Relaxed structures from a DFT study of an adlayer of atomic H on Si-terminated Mo3Si(110)

They can include metastable forms and reference structures, such as a clean host or a free molecule. Learned potentials proposed many of the starting structures, and made any amorphous part.

A slab (H20Mo48Si24), relaxed in rev-vdW-DF2 with the first 32 atoms held:
92
Lattice="11.9807 0 0 -3.9936 11.2955 0 0 0 22.5" pbc="T T F"
Si 5.99 0 6
Si 9.984 1.412 6
Si 1.997 2.824 6
Si 5.99 4.236 6
Si -1.997 5.648 6
Si 1.997 7.06 6
Si 5.99 8.472 6
Si -1.997 9.884 6
Mo 0.499 0.706 6.865
Mo 3.494 0.706 6.865
Mo -0.499 3.53 6.865
Mo 8.486 3.53 6.865
Mo 4.493 6.354 6.865
Mo 7.488 6.354 6.865
Mo 0.499 9.178 6.865
Mo 3.494 9.178 6.865
Mo 7.987 0.706 7.729
Mo 5.99 2.118 7.729
Mo 3.994 3.53 7.729
Mo 1.997 4.942 7.729
Mo 0 6.354 7.729
Mo -1.997 7.766 7.729
Mo 7.987 9.178 7.729
Mo 5.99 10.589 7.729
Mo 1.498 2.118 8.594
Mo 10.483 2.118 8.594
Mo 6.489 4.942 8.594
Mo 9.485 4.942 8.594
Mo 2.496 7.766 8.594
Mo 5.491 7.766 8.594
Mo -1.498 10.589 8.594
Mo 1.498 10.589 8.594
Si 3.982 1.402 9.413
Si 7.978 2.811 9.439
Si -0.005 4.223 9.415
Si 3.985 5.625 9.447
Si 7.99 7.057 9.413
Si -0.004 8.463 9.414
Si 3.979 9.873 9.43
Si 7.977 11.289 9.434
Mo 9.424 0.637 10.284
Mo 6.507 0.781 10.336
Mo 5.449 3.473 10.281
Mo 1.466 6.287 10.271
Mo -2.52 9.136 10.314
Mo 6.548 9.214 10.31
Mo 2.53 3.578 10.354
Mo -1.467 6.391 10.355
Mo 1.984 0.697 11.137
Mo -0.016 2.099 11.14
Mo 9.963 3.514 11.141
Mo 7.977 4.929 11.128
Mo 5.984 6.344 11.146
Mo 3.99 7.75 11.13
Mo 1.983 9.155 11.135
Mo -0.004 10.568 11.144
Mo 4.428 10.506 12.017
Mo 4.372 1.966 12.086
Mo 0.394 4.781 12.067
Mo 8.403 7.647 12.091
Mo -0.392 7.837 12.13
Mo 7.562 2.242 12.244
Mo 3.573 5.049 12.238
Mo 7.539 10.721 12.161
H 3.273 0.432 12.544
H 3.329 8.957 12.504
H 0.688 0.922 12.556
H -0.668 3.273 12.554
H 8.659 3.801 12.565
H 7.361 6.106 12.554
H 4.674 6.619 12.558
H 0.64 9.453 12.551
Si 9.843 1.228 12.738
Si 5.839 4.026 12.74
Si 1.869 6.854 12.724
Si 6.145 8.615 12.841
Si 6.057 0.207 12.863
Si 2.129 3.009 12.939
Si -2.178 9.716 12.87
Si -1.803 5.861 12.965
H 4.372 1.928 13.815
H 0.316 4.805 13.794
H -0.812 7.299 13.759
H 8.504 7.779 13.815
H 7.366 2.033 13.948
H 3.366 4.763 13.935
H 7.645 10.529 13.877
H 5.629 8.315 14.22
H -1.705 10.068 14.245
H 1.956 10.878 14.223
H 1.752 2.495 14.29
H 9.751 5.38 14.31

A slab (H20Mo48Si24), relaxed in rev-vdW-DF2 with the first 32 atoms held:
92
Lattice="11.9807 0 0 -3.9936 11.2955 0 0 0 22.5" pbc="T T F"
Si 5.99 0 6
Si 9.984 1.412 6
Si 1.997 2.824 6
Si 5.99 4.236 6
Si -1.997 5.648 6
Si 1.997 7.06 6
Si 5.99 8.472 6
Si -1.997 9.884 6
Mo 0.499 0.706 6.865
Mo 3.494 0.706 6.865
Mo -0.499 3.53 6.865
Mo 8.486 3.53 6.865
Mo 4.493 6.354 6.865
Mo 7.488 6.354 6.865
Mo 0.499 9.178 6.865
Mo 3.494 9.178 6.865
Mo 7.987 0.706 7.729
Mo 5.99 2.118 7.729
Mo 3.994 3.53 7.729
Mo 1.997 4.942 7.729
Mo 0 6.354 7.729
Mo -1.997 7.766 7.729
Mo 7.987 9.178 7.729
Mo 5.99 10.589 7.729
Mo 1.498 2.118 8.594
Mo 10.483 2.118 8.594
Mo 6.489 4.942 8.594
Mo 9.485 4.942 8.594
Mo 2.496 7.766 8.594
Mo 5.491 7.766 8.594
Mo -1.498 10.589 8.594
Mo 1.498 10.589 8.594
Si 0.004 0.003 9.428
Si 3.988 1.415 9.412
Si 7.996 2.825 9.437
Si -0.006 4.227 9.4
Si 3.988 5.628 9.447
Si 7.981 7.056 9.421
Si -0.006 8.458 9.442
Si 4.006 9.9 9.434
Mo 6.552 0.77 10.292
Mo 5.453 3.457 10.308
Mo 1.458 6.307 10.283
Mo -2.53 9.104 10.3
Mo 6.533 9.245 10.291
Mo 9.448 0.654 10.364
Mo 2.525 3.585 10.354
Mo -1.459 6.412 10.361
Mo 0.006 2.108 11.134
Mo 9.982 3.533 11.124
Mo 7.983 4.942 11.109
Mo 3.982 7.759 11.14
Mo 1.983 9.185 11.144
Mo 0.028 10.579 11.107
Mo 1.997 0.683 11.151
Mo 5.978 6.356 11.153
Mo 4.367 1.923 12.12
Mo 0.393 4.787 12.056
Mo 8.352 7.612 12.138
Mo 7.539 2.268 12.216
Mo -0.415 7.879 12.247
Mo 4.398 10.456 12.216
Mo 7.613 10.727 12.163
Mo 3.538 5.069 12.25
H -0.699 3.266 12.531
H 8.714 3.759 12.537
H 3.278 0.381 12.555
H 0.639 1.023 12.565
H 7.376 6.012 12.575
H 4.629 6.621 12.575
H 3.304 8.914 12.554
Si 6.081 0.143 12.699
Si 5.78 4.076 12.698
Si 1.855 6.922 12.739
Si 6.125 8.665 12.723
Si -2.164 9.713 12.695
Si 9.858 1.242 12.911
Si 2.091 3.023 12.934
Si -1.823 5.856 12.949
H -0.957 9.107 13.633
H 6.874 3.208 13.669
H 4.352 2.034 13.844
H 0.351 4.774 13.784
H -0.721 7.148 13.812
H 7.838 1.975 13.888
H 3.262 4.775 13.935
H 8.523 7.628 13.856
H 4.572 10.684 13.923
H 7.495 10.782 13.882
H 10.261 1.76 14.251
H 1.749 2.497 14.289
H 9.749 5.294 14.27

A slab (H24Mo48Si24), relaxed in rev-vdW-DF2 with the first 32 atoms held:
96
Lattice="11.9807 0 0 -3.9936 11.2955 0 0 0 22.5" pbc="T T F"
Si 5.99 0 6
Si 9.984 1.412 6
Si 1.997 2.824 6
Si 5.99 4.236 6
Si -1.997 5.648 6
Si 1.997 7.06 6
Si 5.99 8.472 6
Si -1.997 9.884 6
Mo 0.499 0.706 6.865
Mo 3.494 0.706 6.865
Mo -0.499 3.53 6.865
Mo 8.486 3.53 6.865
Mo 4.493 6.354 6.865
Mo 7.488 6.354 6.865
Mo 0.499 9.178 6.865
Mo 3.494 9.178 6.865
Mo 7.987 0.706 7.729
Mo 5.99 2.118 7.729
Mo 3.994 3.53 7.729
Mo 1.997 4.942 7.729
Mo 0 6.354 7.729
Mo -1.997 7.766 7.729
Mo 7.987 9.178 7.729
Mo 5.99 10.589 7.729
Mo 1.498 2.118 8.594
Mo 10.483 2.118 8.594
Mo 6.489 4.942 8.594
Mo 9.485 4.942 8.594
Mo 2.496 7.766 8.594
Mo 5.491 7.766 8.594
Mo -1.498 10.589 8.594
Mo 1.498 10.589 8.594
Si 3.982 1.408 9.409
Si 7.969 2.817 9.432
Si -0.005 4.225 9.399
Si 7.994 7.051 9.404
Si 0 8.459 9.448
Si 3.997 9.888 9.392
Si 7.985 11.279 9.421
Si 3.981 5.647 9.454
Mo 9.46 0.665 10.342
Mo 6.517 0.755 10.314
Mo 5.418 3.498 10.293
Mo 2.532 3.584 10.345
Mo 1.47 6.29 10.313
Mo -1.454 6.407 10.347
Mo -2.519 9.108 10.283
Mo 6.535 9.224 10.316
Mo 1.979 0.683 11.127
Mo -0.006 2.096 11.116
Mo 9.973 3.522 11.117
Mo 7.984 4.931 11.144
Mo 5.987 6.367 11.118
Mo 4.018 7.789 11.132
Mo 2.005 9.201 11.135
Mo -0.003 10.574 11.138
Mo 4.368 1.951 12.075
Mo 7.548 2.234 12.146
Mo 0.373 4.754 12.072
Mo 8.38 7.6 12.069
Mo 4.423 10.487 12.065
Mo 7.607 10.669 12.136
Mo -0.443 7.851 12.311
Mo 3.565 5.027 12.42
H 0.62 0.964 12.537
H -0.716 3.22 12.538
H 8.707 3.721 12.542
H 7.258 6.088 12.55
H 4.685 6.615 12.518
H 0.671 9.452 12.535
H 3.295 0.439 12.551
H 3.306 8.913 12.555
Si 5.905 3.994 12.692
Si 1.857 6.879 12.653
Si -2.127 9.685 12.742
Si 6.069 0.181 12.87
Si 2.069 2.928 12.905
Si -1.891 5.773 12.914
Si 6.15 8.61 12.872
Si 9.808 1.151 12.954
H 4.899 4.836 13.725
H 2.926 6.185 13.742
H 0.802 7.625 13.722
H 4.815 11.03 13.704
H 4.428 1.974 13.801
H 0.434 4.862 13.793
H 8.321 7.613 13.796
H 7.63 2.057 13.867
H 3.056 4.243 13.871
H -1.061 7.372 13.853
H 7.413 10.6 13.858
H 10.206 1.673 14.293
H 1.693 2.401 14.252
H 9.732 5.269 14.275
H 5.712 8.239 14.257
H 1.865 10.946 14.257

A slab (H24Mo48Si24), relaxed in rev-vdW-DF2 with the first 32 atoms held:
96
Lattice="11.9807 0 0 -3.9936 11.2955 0 0 0 22.5" pbc="T T F"
Si 5.99 0 6
Si 9.984 1.412 6
Si 1.997 2.824 6
Si 5.99 4.236 6
Si -1.997 5.648 6
Si 1.997 7.06 6
Si 5.99 8.472 6
Si -1.997 9.884 6
Mo 0.499 0.706 6.865
Mo 3.494 0.706 6.865
Mo -0.499 3.53 6.865
Mo 8.486 3.53 6.865
Mo 4.493 6.354 6.865
Mo 7.488 6.354 6.865
Mo 0.499 9.178 6.865
Mo 3.494 9.178 6.865
Mo 7.987 0.706 7.729
Mo 5.99 2.118 7.729
Mo 3.994 3.53 7.729
Mo 1.997 4.942 7.729
Mo 0 6.354 7.729
Mo -1.997 7.766 7.729
Mo 7.987 9.178 7.729
Mo 5.99 10.589 7.729
Mo 1.498 2.118 8.594
Mo 10.483 2.118 8.594
Mo 6.489 4.942 8.594
Mo 9.485 4.942 8.594
Mo 2.496 7.766 8.594
Mo 5.491 7.766 8.594
Mo -1.498 10.589 8.594
Mo 1.498 10.589 8.594
Si 0.001 0.001 9.416
Si 3.999 1.418 9.402
Si 7.988 2.826 9.415
Si 0.005 4.243 9.401
Si 3.995 5.649 9.415
Si 7.992 7.067 9.403
Si 0.001 8.473 9.415
Si 3.999 9.89 9.402
Mo 9.464 0.677 10.336
Mo 6.524 0.754 10.292
Mo 5.471 3.502 10.337
Mo 2.53 3.578 10.292
Mo 1.477 6.325 10.336
Mo -1.463 6.402 10.292
Mo -2.516 9.149 10.336
Mo 6.523 9.225 10.292
Mo 2.013 0.724 11.138
Mo 0.011 2.139 11.137
Mo 9.999 3.548 11.137
Mo 7.998 4.963 11.137
Mo 6.006 6.371 11.138
Mo 4.005 7.785 11.137
Mo 2.013 9.195 11.137
Mo 0.012 10.609 11.137
Mo 4.427 2.022 12.079
Mo 7.571 2.235 12.062
Mo 0.432 4.847 12.079
Mo 3.577 5.058 12.062
Mo 8.421 7.671 12.081
Mo -0.416 7.883 12.062
Mo 4.427 10.495 12.08
Mo 7.571 10.707 12.062
H 3.321 0.46 12.544
H 0.666 0.941 12.526
H -0.674 3.285 12.544
H 8.654 3.765 12.526
H 7.315 6.111 12.545
H 4.659 6.588 12.525
H 3.323 8.933 12.545
H 0.665 9.413 12.526
Si 6.111 0.165 12.842
Si 2.113 2.987 12.84
Si -1.88 5.815 12.842
Si 6.11 8.638 12.842
Si 9.818 1.174 12.95
Si 5.823 3.999 12.951
Si 1.828 6.824 12.95
Si -2.165 9.648 12.95
H 4.801 2.556 13.722
H 0.809 5.375 13.722
H 8.791 8.193 13.726
H 4.795 11.017 13.726
H 7.528 2.176 13.794
H 3.54 5 13.795
H -0.455 7.821 13.794
H 7.534 10.648 13.795
H 10.17 1.677 14.311
H 1.826 2.582 14.257
H 6.179 4.501 14.31
H 9.819 5.404 14.257
H 2.185 7.325 14.31
H 5.819 8.23 14.257
H -1.808 10.147 14.311
H 1.824 11.057 14.257

A slab (H24Mo48Si24), relaxed in rev-vdW-DF2 with the first 32 atoms held:
96
Lattice="11.9807 0 0 -3.9936 11.2955 0 0 0 22.5" pbc="T T F"
Si 5.99 0 6
Si 9.984 1.412 6
Si 1.997 2.824 6
Si 5.99 4.236 6
Si -1.997 5.648 6
Si 1.997 7.06 6
Si 5.99 8.472 6
Si -1.997 9.884 6
Mo 0.499 0.706 6.865
Mo 3.494 0.706 6.865
Mo -0.499 3.53 6.865
Mo 8.486 3.53 6.865
Mo 4.493 6.354 6.865
Mo 7.488 6.354 6.865
Mo 0.499 9.178 6.865
Mo 3.494 9.178 6.865
Mo 7.987 0.706 7.729
Mo 5.99 2.118 7.729
Mo 3.994 3.53 7.729
Mo 1.997 4.942 7.729
Mo 0 6.354 7.729
Mo -1.997 7.766 7.729
Mo 7.987 9.178 7.729
Mo 5.99 10.589 7.729
Mo 1.498 2.118 8.594
Mo 10.483 2.118 8.594
Mo 6.489 4.942 8.594
Mo 9.485 4.942 8.594
Mo 2.496 7.766 8.594
Mo 5.491 7.766 8.594
Mo -1.498 10.589 8.594
Mo 1.498 10.589 8.594
Si 3.989 1.407 9.402
Si 7.971 2.822 9.425
Si -0.004 4.23 9.397
Si 3.989 5.643 9.447
Si 7.993 7.047 9.402
Si 3.99 9.893 9.398
Si 7.975 11.288 9.449
Si -0.004 8.453 9.455
Mo 6.514 0.755 10.318
Mo 5.418 3.493 10.296
Mo 2.534 3.594 10.343
Mo 1.487 6.285 10.3
Mo -1.45 6.4 10.344
Mo -2.539 9.122 10.288
Mo 6.525 9.233 10.316
Mo 9.454 0.677 10.357
Mo 1.991 0.715 11.097
Mo 0 2.124 11.113
Mo 9.969 3.531 11.12
Mo 7.979 4.927 11.15
Mo 5.989 6.366 11.113
Mo 4.015 7.78 11.113
Mo 1.997 9.186 11.165
Mo -0.002 10.58 11.153
Mo 4.361 1.953 12.075
Mo 7.531 2.236 12.142
Mo 0.377 4.77 12.074
Mo 8.377 7.58 12.069
Mo 4.413 10.476 12.07
Mo 7.596 10.671 12.19
Mo -0.428 7.859 12.257
Mo 3.559 5.036 12.393
H 0.631 0.962 12.503
H -0.711 3.231 12.54
H 4.673 6.62 12.505
H 3.241 0.451 12.555
H 8.729 3.693 12.556
H 7.247 6.078 12.558
H 3.36 8.882 12.552
H 0.687 9.439 12.566
Si 5.896 3.996 12.69
Si 1.803 6.892 12.699
Si -2.093 9.632 12.694
Si 6.068 0.177 12.875
Si 2.067 2.944 12.902
Si -1.882 5.793 12.918
Si 6.127 8.583 12.864
Si 9.83 1.105 12.975
H -3.219 10.396 13.644
H 4.888 4.843 13.711
H 2.933 6.211 13.717
H 4.772 11.019 13.717
H 4.431 2.001 13.799
H 0.431 4.823 13.797
H 8.396 7.679 13.793
H 7.113 11.113 13.794
H 7.506 2.021 13.858
H 3.032 4.281 13.857
H -0.587 7.611 13.961
H 1.7 2.409 14.25
H 5.695 8.178 14.244
H 10.065 1.79 14.278
H 9.747 5.289 14.281
H 1.869 10.972 14.273

A slab (H28Mo48Si24), relaxed in rev-vdW-DF2 with the first 32 atoms held:
100
Lattice="11.9807 0 0 -3.9936 11.2955 0 0 0 22.5" pbc="T T F"
Si 5.99 0 6
Si 9.984 1.412 6
Si 1.997 2.824 6
Si 5.99 4.236 6
Si -1.997 5.648 6
Si 1.997 7.06 6
Si 5.99 8.472 6
Si -1.997 9.884 6
Mo 0.499 0.706 6.865
Mo 3.494 0.706 6.865
Mo -0.499 3.53 6.865
Mo 8.486 3.53 6.865
Mo 4.493 6.354 6.865
Mo 7.488 6.354 6.865
Mo 0.499 9.178 6.865
Mo 3.494 9.178 6.865
Mo 7.987 0.706 7.729
Mo 5.99 2.118 7.729
Mo 3.994 3.53 7.729
Mo 1.997 4.942 7.729
Mo 0 6.354 7.729
Mo -1.997 7.766 7.729
Mo 7.987 9.178 7.729
Mo 5.99 10.589 7.729
Mo 1.498 2.118 8.594
Mo 10.483 2.118 8.594
Mo 6.489 4.942 8.594
Mo 9.485 4.942 8.594
Mo 2.496 7.766 8.594
Mo 5.491 7.766 8.594
Mo -1.498 10.589 8.594
Mo 1.498 10.589 8.594
Si 3.989 1.401 9.399
Si 7.975 2.813 9.447
Si -0.003 4.234 9.426
Si 3.989 5.641 9.445
Si 7.986 7.057 9.396
Si -0.009 8.462 9.441
Si 3.991 9.878 9.395
Si 7.974 11.284 9.44
Mo 9.435 0.647 10.304
Mo 6.52 0.753 10.345
Mo 5.442 3.471 10.307
Mo 2.531 3.583 10.34
Mo 1.466 6.275 10.311
Mo -1.452 6.409 10.341
Mo -2.549 9.129 10.302
Mo 6.527 9.233 10.342
Mo 1.977 0.695 11.102
Mo 0.001 2.093 11.103
Mo 9.971 3.526 11.116
Mo 7.996 4.93 11.117
Mo 5.981 6.361 11.115
Mo 4.004 7.761 11.116
Mo 1.984 9.179 11.108
Mo -0.006 10.566 11.135
Mo 4.377 1.927 12.067
Mo 0.387 4.774 12.141
Mo 8.355 7.598 12.061
Mo 4.367 10.412 12.065
Mo -0.433 7.843 12.333
Mo 7.552 2.201 12.443
Mo 7.559 10.67 12.415
H 3.24 0.427 12.54
H 0.695 0.978 12.513
H -0.718 3.229 12.542
H 8.684 3.808 12.527
Mo 3.558 5.032 12.46
H 7.265 6.042 12.543
H 4.688 6.618 12.518
H 3.267 8.862 12.546
H 0.686 9.452 12.524
Si 9.86 1.222 12.637
Si 5.868 4.054 12.637
Si 1.886 6.904 12.628
Si -2.072 9.652 12.7
Si 6.061 0.093 12.901
Si 2.092 2.881 12.862
Si -1.965 5.771 12.862
Si 6.064 8.574 12.9
H 10.927 0.531 13.737
H 8.86 1.995 13.749
H 0.842 7.662 13.709
H -3.103 10.481 13.725
H 4.418 1.989 13.792
H 6.927 3.365 13.751
H 4.876 4.83 13.754
H 2.942 6.204 13.756
H 8.372 7.615 13.789
H 4.429 10.487 13.79
H 6.995 1.414 13.874
H 3.028 4.247 13.897
H -1.007 7.454 13.907
H 7.038 9.876 13.86
H 0.613 4.386 13.951
H 0.154 5.11 13.96
H 1.713 2.349 14.215
H 9.711 5.259 14.24
H 1.703 10.851 14.25
H 5.682 8.052 14.251

A slab (H28Mo48Si24), relaxed in rev-vdW-DF2 with the first 32 atoms held:
100
Lattice="11.9807 0 0 -3.9936 11.2955 0 0 0 22.5" pbc="T T F"
Si 5.99 0 6
Si 9.984 1.412 6
Si 1.997 2.824 6
Si 5.99 4.236 6
Si -1.997 5.648 6
Si 1.997 7.06 6
Si 5.99 8.472 6
Si -1.997 9.884 6
Mo 0.499 0.706 6.865
Mo 3.494 0.706 6.865
Mo -0.499 3.53 6.865
Mo 8.486 3.53 6.865
Mo 4.493 6.354 6.865
Mo 7.488 6.354 6.865
Mo 0.499 9.178 6.865
Mo 3.494 9.178 6.865
Mo 7.987 0.706 7.729
Mo 5.99 2.118 7.729
Mo 3.994 3.53 7.729
Mo 1.997 4.942 7.729
Mo 0 6.354 7.729
Mo -1.997 7.766 7.729
Mo 7.987 9.178 7.729
Mo 5.99 10.589 7.729
Mo 1.498 2.118 8.594
Mo 10.483 2.118 8.594
Mo 6.489 4.942 8.594
Mo 9.485 4.942 8.594
Mo 2.496 7.766 8.594
Mo 5.491 7.766 8.594
Mo -1.498 10.589 8.594
Mo 1.498 10.589 8.594
Si 3.988 1.417 9.394
Si -0.005 4.234 9.389
Si 3.983 5.646 9.446
Si 7.989 7.054 9.41
Si 4.007 9.89 9.399
Si 7.978 2.815 9.452
Si 0.007 8.466 9.451
Si 7.989 11.277 9.455
Mo 6.537 0.761 10.31
Mo 5.417 3.493 10.301
Mo 2.521 3.597 10.341
Mo 1.457 6.3 10.318
Mo -1.45 6.406 10.344
Mo -2.505 9.087 10.308
Mo 6.549 9.229 10.32
Mo 9.479 0.668 10.37
Mo 1.983 0.724 11.095
Mo 0.004 2.123 11.107
Mo 9.982 3.537 11.105
Mo 7.994 4.936 11.11
Mo 5.985 6.363 11.127
Mo 4.002 7.772 11.116
Mo 2.007 9.218 11.123
Mo 0.02 10.608 11.123
Mo 4.345 1.948 12.06
Mo 0.377 4.763 12.075
Mo 8.363 7.584 12.119
Mo 4.42 10.475 12.083
Mo 7.518 2.239 12.207
Mo 7.64 10.64 12.274
H 0.56 0.989 12.525
H -0.725 3.226 12.534
H 8.7 3.714 12.515
Mo 3.553 5.029 12.451
H 4.667 6.634 12.522
Mo -0.422 7.849 12.452
H 3.282 8.907 12.545
H 0.716 9.46 12.519
H 3.268 0.387 12.556
Si 5.867 4.067 12.627
H 7.256 6.04 12.566
Si 1.888 6.896 12.641
Si -2.023 9.752 12.599
Si 5.96 8.532 12.821
Si 6.052 0.161 12.867
Si 2.059 2.929 12.903
Si -1.925 5.749 12.899
Si 9.803 1.15 12.985
H 7.65 8.959 13.267
H 6.854 3.201 13.667
H -3.083 10.51 13.657
H 4.79 10.962 13.739
H 8.13 1.919 13.784
H 4.427 2.025 13.784
H 0.442 4.844 13.796
H 4.873 4.811 13.755
H 2.93 6.189 13.762
H 8.575 7.414 13.822
H 0.884 7.651 13.759
H -1.065 8.997 13.763
H 3.004 4.24 13.884
H -0.966 7.056 13.883
H 7.149 11.1 13.853
H 1.674 2.389 14.246
H 9.707 5.178 14.238
H 5.704 8.121 14.241
H 1.807 10.924 14.25
H 10.261 1.782 14.257

A slab (H28Mo48Si24), relaxed in rev-vdW-DF2 with the first 32 atoms held:
100
Lattice="11.9807 0 0 -3.9936 11.2955 0 0 0 22.5" pbc="T T F"
Si 5.99 0 6
Si 9.984 1.412 6
Si 1.997 2.824 6
Si 5.99 4.236 6
Si -1.997 5.648 6
Si 1.997 7.06 6
Si 5.99 8.472 6
Si -1.997 9.884 6
Mo 0.499 0.706 6.865
Mo 3.494 0.706 6.865
Mo -0.499 3.53 6.865
Mo 8.486 3.53 6.865
Mo 4.493 6.354 6.865
Mo 7.488 6.354 6.865
Mo 0.499 9.178 6.865
Mo 3.494 9.178 6.865
Mo 7.987 0.706 7.729
Mo 5.99 2.118 7.729
Mo 3.994 3.53 7.729
Mo 1.997 4.942 7.729
Mo 0 6.354 7.729
Mo -1.997 7.766 7.729
Mo 7.987 9.178 7.729
Mo 5.99 10.589 7.729
Mo 1.498 2.118 8.594
Mo 10.483 2.118 8.594
Mo 6.489 4.942 8.594
Mo 9.485 4.942 8.594
Mo 2.496 7.766 8.594
Mo 5.491 7.766 8.594
Mo -1.498 10.589 8.594
Mo 1.498 10.589 8.594
Si 3.99 1.408 9.394
Si 7.984 2.808 9.444
Si -0.005 4.234 9.413
Si 7.989 7.054 9.396
Si -0.009 8.462 9.444
Si 3.993 9.883 9.395
Si 7.979 11.281 9.447
Si 3.978 5.635 9.467
Mo 9.446 0.647 10.319
Mo 6.535 0.757 10.345
Mo 5.468 3.454 10.292
Mo 2.52 3.582 10.346
Mo 1.428 6.301 10.308
Mo -2.536 9.118 10.307
Mo 6.526 9.233 10.343
Mo -1.457 6.398 10.352
Mo 1.989 0.712 11.121
Mo 0.009 2.108 11.1
Mo 9.975 3.527 11.101
Mo 7.993 4.927 11.114
Mo 5.983 6.359 11.104
Mo 3.998 7.769 11.117
Mo 1.986 9.184 11.111
Mo 0.007 10.576 11.108
Mo 4.385 1.923 12.054
Mo 0.37 4.752 12.146
Mo 8.339 7.608 12.061
Mo 4.374 10.425 12.067
Mo 3.561 5.04 12.277
Mo 7.545 2.209 12.446
Mo 7.55 10.684 12.448
H 3.28 0.384 12.543
H 0.697 0.954 12.516
H 8.649 3.803 12.513
H 7.261 6.045 12.538
H 4.681 6.617 12.504
Mo -0.434 7.836 12.463
H 3.267 8.877 12.545
H 0.69 9.439 12.509
Si 9.903 1.311 12.636
Si 5.837 4.062 12.632
Si 1.88 6.84 12.645
Si -2.122 9.708 12.638
H 0.392 3.053 12.792
H -1.214 4.202 12.819
Si 6.065 0.095 12.902
Si 6.053 8.584 12.902
Si 2.228 2.943 12.988
Si -2.017 5.856 12.957
H 6.888 3.377 13.75
H 4.713 4.689 13.72
H 2.873 6.013 13.726
H 0.914 7.651 13.745
H 10.903 0.541 13.758
H 4.39 2.013 13.781
H 8.836 1.989 13.761
H 0.509 4.924 13.847
H 8.416 7.627 13.79
H -1.065 9.028 13.752
H -3.137 10.467 13.759
H 4.425 10.498 13.792
H 6.986 1.411 13.874
H -0.954 7.076 13.924
H 6.978 9.892 13.874
H 5.67 8.041 14.244
H 1.694 10.849 14.247
H 1.815 2.399 14.323
H 9.59 5.284 14.288

A slab (H28Mo48Si24), relaxed in rev-vdW-DF2 with the first 32 atoms held:
100
Lattice="11.9807 0 0 -3.9936 11.2955 0 0 0 22.5" pbc="T T F"
Si 5.99 0 6
Si 9.984 1.412 6
Si 1.997 2.824 6
Si 5.99 4.236 6
Si -1.997 5.648 6
Si 1.997 7.06 6
Si 5.99 8.472 6
Si -1.997 9.884 6
Mo 0.499 0.706 6.865
Mo 3.494 0.706 6.865
Mo -0.499 3.53 6.865
Mo 8.486 3.53 6.865
Mo 4.493 6.354 6.865
Mo 7.488 6.354 6.865
Mo 0.499 9.178 6.865
Mo 3.494 9.178 6.865
Mo 7.987 0.706 7.729
Mo 5.99 2.118 7.729
Mo 3.994 3.53 7.729
Mo 1.997 4.942 7.729
Mo 0 6.354 7.729
Mo -1.997 7.766 7.729
Mo 7.987 9.178 7.729
Mo 5.99 10.589 7.729
Mo 1.498 2.118 8.594
Mo 10.483 2.118 8.594
Mo 6.489 4.942 8.594
Mo 9.485 4.942 8.594
Mo 2.496 7.766 8.594
Mo 5.491 7.766 8.594
Mo -1.498 10.589 8.594
Mo 1.498 10.589 8.594
Si 3.989 1.416 9.41
Si -0.008 4.241 9.419
Si 3.991 5.652 9.443
Si 7.987 7.052 9.398
Si -0.002 8.455 9.445
Si 3.991 9.88 9.392
Si 7.978 11.268 9.437
Si 7.982 2.821 9.455
Mo 9.438 0.647 10.313
Mo 6.518 0.765 10.345
Mo 5.436 3.464 10.325
Mo 2.523 3.612 10.322
Mo 1.434 6.279 10.336
Mo -2.53 9.116 10.306
Mo 6.527 9.231 10.347
Mo -1.448 6.389 10.355
Mo 0.006 2.097 11.024
Mo 1.988 0.703 11.123
Mo 10.003 3.519 11.145
Mo 8.01 4.928 11.133
Mo 5.99 6.356 11.106
Mo 4.005 7.76 11.112
Mo 1.992 9.184 11.111
Mo 0.007 10.573 11.112
Mo 4.353 1.932 12.141
Mo 8.34 7.614 12.06
Mo 4.376 10.422 12.057
Mo 0.398 4.736 12.243
Mo 7.551 10.706 12.428
H 0.655 1.042 12.504
Mo 7.543 2.203 12.451
H 8.663 3.811 12.528
Mo 3.583 5.067 12.459
H 7.262 6.051 12.54
H 4.721 6.664 12.521
Mo -0.44 7.858 12.462
H 3.273 8.864 12.538
H 0.697 9.455 12.512
H 3.308 0.329 12.561
Si 9.9 1.325 12.626
Si 5.881 4.066 12.642
Si -2.13 9.713 12.638
Si 2.139 2.919 12.694
Si 1.873 6.89 12.651
H -1.14 3.971 12.842
Si 6.077 0.091 12.903
Si -1.99 5.824 12.934
Si 6.059 8.596 12.902
H 0.879 3.496 13.59
H 10.903 0.57 13.74
H -3.136 10.501 13.743
H 8.818 1.964 13.764
H 6.92 3.351 13.766
H 4.895 4.844 13.755
H 2.976 6.247 13.751
H 0.891 7.696 13.75
H 8.404 7.655 13.788
H -1.069 9.041 13.752
H 4.429 10.485 13.783
H 6.996 1.4 13.878
H 4.491 1.935 13.861
H 3.076 4.342 13.921
H 0.481 5.191 13.889
H -0.993 7.122 13.919
H 6.994 9.907 13.858
H 5.683 8.061 14.249
H 1.709 10.832 14.243
H 9.608 5.279 14.273
